Relaxed point defects in MgZn4Se5 (I-4m2)

Each is one defect in a periodic cell, named by the atoms that it adds and removes. Nearby atoms may have rearranged, and its site needn't be the most stable one. Unless it was free, the lattice is the bulk crystal's, which may come from another functional.

Zn in place of one Se atom (Mg9Se44Zn37, charge -1, atomic moments summing to 0.5 μB), relaxed in r2SCAN+rVV10:
90
Lattice="12.067 0 0 0 12.067 0 6.0335 6.0335 14.288" pbc="T T T"
Mg 8.039 8.05 -0.001
Mg 4.071 4.228 0.137
Mg 4.028 8.067 0.094
Se 3.861 10.204 1.437
Se 8.035 2.007 1.526
Se 12.047 2.008 1.542
Se 3.994 2.108 1.537
Se 8.233 5.996 1.473
Se 12.254 6.011 1.514
Se 7.954 10.077 1.517
Se 11.986 10.053 1.518
Se 4.326 6.186 1.791
Zn 6.017 2.065 2.923
Zn 10.237 6.013 2.88
Zn 9.962 10.035 2.91
Zn 1.933 10.085 2.933
Zn 5.836 10.157 2.899
Zn 1.995 2.049 2.956
Zn 10.033 2.003 2.953
Zn 2.189 6.1 2.971
Zn 6.687 6.148 3.384
Se 10.06 4.017 4.338
Se 10.082 8.005 4.285
Zn 5.787 8.255 4.285
Se 10.001 12.043 4.326
Se 1.966 12.097 4.338
Se 5.964 12.155 4.32
Se 6.065 3.991 4.391
Se 2.029 4.06 4.353
Se 1.923 8.099 4.361
Zn 7.903 7.435 5.267
Zn 12.067 4.028 5.731
Zn 7.966 11.927 5.716
Zn 3.979 12.1 5.744
Zn 12.014 12.07 5.719
Zn 8.056 3.884 5.791
Zn 4.032 4.069 5.768
Zn 12.01 8.045 5.756
Zn 3.944 8.169 5.757
Se 7.922 9.801 6.914
Se 12 10.069 7.133
Se 12.048 14.079 7.137
Se 8.055 5.899 7.179
Se 12.05 6.027 7.152
Se 3.982 6.081 7.155
Se 3.917 10.141 7.205
Se 8.045 13.937 7.153
Se 3.998 14.111 7.158
Zn 6.03 10.028 8.445
Zn 9.891 9.996 8.393
Zn 6.008 6.026 8.519
Zn 6.025 14.053 8.535
Zn 14.053 14.09 8.549
Zn 10.053 6 8.564
Zn 14.06 6.034 8.557
Zn 13.985 10.093 8.576
Zn 10.044 14.029 8.553
Se 10.022 8.046 9.901
Se 6.029 8.052 9.91
Se 14.037 8.062 9.942
Se 6.034 12.025 9.911
Se 10.016 11.986 9.888
Se 10.049 16.047 9.949
Se 6.026 16.071 9.926
Se 14.032 12.095 9.972
Se 14.045 16.091 9.961
Zn 16.082 8.041 11.291
Zn 8.034 8.082 11.319
Zn 12.017 8.078 11.321
Zn 16.086 12.048 11.311
Zn 8.035 12.051 11.325
Zn 12.005 12.057 11.335
Zn 8.035 16.066 11.335
Zn 16.084 16.067 11.32
Zn 12.037 16.078 11.369
Se 16.061 6.034 12.699
Se 7.981 6.055 12.682
Se 12.026 6.062 12.715
Se 16.118 10.036 12.707
Se 8.075 14.055 12.746
Se 16.09 14.059 12.723
Se 8.117 10.074 12.774
Se 12.042 10.068 12.76
Se 12.033 14.063 12.756
Mg 9.985 6.174 14.216
Mg 14.101 10.028 14.244
Mg 14.051 6.033 14.257
Mg 18.062 6.034 14.269
Mg 6.063 10.04 14.261
Mg 6.042 14.065 14.272

Se in place of one Zn atom (Mg18Se91Zn71, charge +2), relaxed in r2SCAN+rVV10:
180
Lattice="-12.067 -12.067 0 -2.0112 -10.0559 14.288 -16.0894 8.0447 0" pbc="T T T"
Mg -16.09 -4.02 0.001
Mg -12.074 -4.022 0.008
Mg -8.045 -4.026 0.005
Mg -16.089 -0.006 0.004
Mg -12.072 0 0.005
Mg -8.045 -0.001 0.004
Se -12.065 -10.064 1.533
Se -20.105 -6.034 1.546
Se -16.089 -6.038 1.545
Se -8.043 -6.04 1.549
Se -24.119 -2.017 1.548
Se -20.107 -2.009 1.544
Se -8.054 -2.013 1.549
Se -8.042 2.012 1.549
Se -16.089 6.032 1.539
Se -16.094 -10.062 1.553
Se -24.122 -6.03 1.551
Se -12.067 -6.036 1.557
Se -16.088 -2.013 1.553
Se -12.07 -2.01 1.55
Se -4.034 -2.012 1.552
Se -20.11 2.01 1.55
Se -16.086 2.009 1.553
Se -12.065 2.012 1.552
Zn -14.07 -9.96 2.892
Zn -10.052 -9.95 2.886
Zn -26.14 -6.135 2.894
Zn -18.095 -6.03 2.948
Zn -14.087 -6.003 2.944
Zn -10.048 -5.999 2.943
Zn -6.03 -6.038 2.947
Zn -2.014 -2.127 2.891
Zn -18.1 -2.01 2.95
Zn -18.1 1.977 2.941
Zn -14.073 1.975 2.944
Zn -18.114 -10.036 2.958
Zn -22.099 -6.054 2.952
Zn -22.098 -2.005 2.952
Zn -14.077 -2.014 2.95
Zn -10.066 -1.997 2.954
Zn -6.057 -2.028 2.953
Zn -10.052 2.004 2.951
Se -18.108 -12.069 4.338
Se -14.186 -12.073 4.279
Se -9.939 -12.064 4.272
Se -22.105 -4.029 4.338
Se -18.093 -4.022 4.347
Se -6.048 -4.03 4.349
Se -26.131 -8.064 4.356
Se -22.116 -8.053 4.352
Se -18.103 -8.036 4.353
Se -14.091 -8.029 4.356
Se -10.045 -8.026 4.352
Se -6.029 -8.045 4.35
Se -14.08 -4.017 4.356
Se -10.063 -4.01 4.351
Se -2.029 -4.047 4.361
Se -18.095 -0.007 4.357
Se -14.077 -0.009 4.357
Se -10.058 0.004 4.356
Zn -28.154 -8.143 5.683
Zn -24.11 -8.069 5.749
Zn -8.028 -8.022 5.745
Zn -12.066 -7.944 5.684
Zn -20.087 -4.032 5.75
Zn -16.088 -4.01 5.749
Zn -12.07 -4.008 5.744
Zn -8.061 -4.018 5.748
Zn -4.058 -4.049 5.748
Zn -20.108 -0.015 5.746
Zn -16.083 -0.015 5.747
Zn -20.122 -12.078 5.751
Zn -16.192 -12.07 5.819
Se -12.068 -12.068 5.751
Zn -20.11 -8.044 5.756
Zn -16.111 -8.012 5.753
Zn -24.027 -4.027 5.812
Zn -12.067 0.002 5.751
Se -16.113 -14.094 7.142
Se -24.125 -10.058 7.149
Se -20.112 -10.062 7.138
Se -16.104 -10.041 7.139
Se -8.026 -10.045 7.14
Se -24.12 -6.048 7.142
Se -20.104 -6.036 7.145
Se -16.094 -6.022 7.148
Se -8.039 -6.028 7.143
Se -4.026 -6.045 7.143
Se -20.102 -2.02 7.141
Se -16.087 -2.009 7.15
Se -12.069 -2.008 7.144
Se -8.052 -2.013 7.146
Se -12.071 -14.188 7.222
Se -12.072 -9.946 7.224
Se -12.065 -6.023 7.157
Se -16.084 2.004 7.158
Zn -26.125 -10.064 8.544
Zn -22.111 -10.06 8.546
Zn -14.09 -6.025 8.539
Zn -10.037 -6.024 8.541
Zn -6.03 -6.02 8.548
Zn -2.022 -6.045 8.54
Zn -18.094 -2.012 8.544
Zn -14.075 -2.001 8.542
Zn -10.065 -2.014 8.543
Zn -18.134 -14.071 8.562
Zn -14.184 -14.075 8.605
Zn -9.955 -14.076 8.606
Zn -18.124 -10.058 8.551
Zn -14.185 -10.054 8.613
Zn -9.956 -10.057 8.605
Zn -6.001 -10.042 8.551
Zn -22.098 -6.043 8.552
Zn -18.101 -6.022 8.552
Se -18.103 -16.084 9.941
Se -14.077 -16.098 9.937
Se -26.147 -12.064 9.939
Se -22.121 -12.07 9.935
Se -18.104 -12.062 9.942
Se -26.147 -8.051 9.942
Se -22.12 -8.048 9.937
Se -18.099 -8.044 9.933
Se -14.078 -8.034 9.943
Se -10.062 -8.038 9.939
Se -6.035 -8.037 9.936
Se -22.119 -4.022 9.925
Se -18.102 -4.018 9.941
Se -14.075 -4.019 9.931
Se -10.058 -4.025 9.938
Se -18.107 0 9.936
Se -14.079 -12.069 9.955
Se -10.056 -12.068 9.955
Zn -20.116 -16.086 11.342
Zn -16.098 -16.095 11.342
Zn -12.072 -16.088 11.348
Zn -28.163 -12.066 11.328
Zn -24.129 -12.072 11.331
Zn -20.122 -12.064 11.343
Zn -8.014 -12.077 11.344
Zn -20.106 -8.056 11.336
Zn -8.035 -8.052 11.34
Zn -24.119 -8.043 11.345
Zn -16.105 -8.043 11.347
Zn -4.027 -8.041 11.336
Zn -20.114 -4.027 11.333
Zn -16.084 -4.029 11.326
Zn -12.073 -4.018 11.336
Zn -16.112 -12.07 11.356
Zn -12.066 -12.073 11.369
Zn -12.068 -8.044 11.354
Se -16.09 -18.103 12.739
Se -12.067 -18.102 12.734
Se -24.131 -14.077 12.737
Se -20.108 -14.077 12.738
Se -16.088 -14.085 12.739
Se -12.071 -14.084 12.745
Se -8.045 -14.079 12.741
Se -24.133 -10.059 12.732
Se -20.109 -10.056 12.742
Se -16.091 -10.055 12.739
Se -12.07 -10.055 12.742
Se -8.048 -10.064 12.736
Se -4.029 -10.057 12.732
Se -20.114 -6.037 12.733
Se -16.086 -6.031 12.737
Se -12.067 -6.031 12.737
Se -8.048 -6.04 12.732
Se -16.088 -2.014 12.727
Mg -18.106 -18.098 14.28
Mg -14.077 -18.085 14.277
Mg -26.147 -14.08 14.271
Mg -22.118 -14.078 14.285
Mg -26.141 -10.053 14.279
Mg -22.123 -10.054 14.283
Mg -6.034 -10.059 14.277
Mg -18.102 -6.052 14.272
Mg -22.119 -6.043 14.284
Mg -14.076 -6.042 14.285
Mg -10.055 -6.033 14.286
Mg -18.1 -2.019 14.257
